Relaxed crystal structures

MgS (P63/mmc), relaxed in r2SCAN:
{"group": "P6_3/mmc", "cell": {"a": 3.646, "c": 6.147}, "sites": [["Mg", "2a", 0, 0, 0], ["S", "2c", "1/3", "2/3", 0.25]]}

CaMgS2 (R-3m), relaxed in r2SCAN:
{"group": "R-3m", "cell": {"a": 3.855, "c": 18.884}, "sites": [["Ca", "3a", 0, 0, 0], ["Mg", "3b", 0, 0, 0.5], ["S", "6c", 0, 0, 0.2431]]}

CaMg3S4 (R-3m), relaxed in r2SCAN:
{"group": "R-3m", "cell": {"a": 3.766, "c": 36.962}, "sites": [["Ca", "3a", 0, 0, 0], ["Mg", "3b", 0, 0, 0.5], ["Mg", "6c", 0, 0, 0.2471], ["S", "6c", 0, 0, 0.1265], ["S", "6c", 0, 0, 0.3802]]}

Tl2Mg2S3 (R-3m), relaxed in PBEsol:
{"group": "R-3m", "cell": {"a": 3.759, "c": 38.811}, "sites": [["Tl", "6c", 0, 0, 0.1227], ["Mg", "6c", 0, 0, 0.2953], ["S", "3a", 0, 0, 0], ["S", "6c", 0, 0, 0.4082]]}

Tl2Mg2S3 (R-3m), relaxed in r2SCAN:
{"group": "R-3m", "cell": {"a": 3.782, "c": 39.967}, "sites": [["Tl", "6c", 0, 0, 0.12], ["Mg", "6c", 0, 0, 0.2962], ["S", "3a", 0, 0, 0], ["S", "6c", 0, 0, 0.4064]]}

CaMgS2 (I41/amd), relaxed in r2SCAN:
{"group": "I4_1/amd", "origin": 1, "cell": {"a": 5.52, "c": 10.758}, "sites": [["Ca", "4a", 0, 0, 0], ["Mg", "4b", 0, 0, 0.5], ["S", "8e", 0, 0, 0.2622]]}

CaMgS2 (Pmmn), relaxed in r2SCAN:
{"group": "Pmmn", "origin": 2, "cell": {"a": 3.829, "b": 5.531, "c": 7.696}, "sites": [["Ca", "2a", 0.25, 0.25, 0.1317], ["Mg", "2a", 0.25, 0.25, 0.6203], ["S", "2b", 0.25, 0.75, 0.1408], ["S", "2b", 0.25, 0.75, 0.6064]]}

Ca2Mg2SeS3 (P2/c), relaxed in r2SCAN:
{"group": "P2/c", "cell": {"a": 7.771, "b": 7.787, "c": 6.788, "beta": 124.88}, "sites": [["Ca", "4g", 0.2493, 0.1273, 0.2533], ["Mg", "4g", 0.2403, 0.6252, 0.2405], ["Se", "2f", 0.5, 0.3934, 0.25], ["S", "2e", 0, 0.3912, 0.25], ["S", "2f", 0.5, 0.8625, 0.25], ["S", "2e", 0, 0.8594, 0.25]]}

NaYMg2S4 (P2/c), relaxed in r2SCAN:
{"group": "P2/c", "cell": {"a": 7.611, "b": 7.622, "c": 6.688, "beta": 124.86}, "sites": [["Y", "2e", 0, 0.1315, 0.25], ["Na", "2f", 0.5, 0.1277, 0.25], ["Mg", "2e", 0, 0.622, 0.25], ["Mg", "2f", 0.5, 0.6194, 0.25], ["S", "4g", 0.2382, 0.1391, 0.741], ["S", "4g", 0.2508, 0.6093, 0.7619]]}

CaMgS2 (Pmma), relaxed in r2SCAN:
{"group": "Pmma", "cell": {"a": 10.987, "b": 3.84, "c": 7.702}, "sites": [["Ca", "2a", 0, 0, 0], ["Ca", "2f", 0.25, 0.5, 0.2569], ["Mg", "2c", 0, 0, 0.5], ["Mg", "2f", 0.25, 0.5, 0.7452], ["S", "2e", 0.25, 0, 0.9871], ["S", "2e", 0.25, 0, 0.516], ["S", "4j", 0.9935, 0.5, 0.267]]}
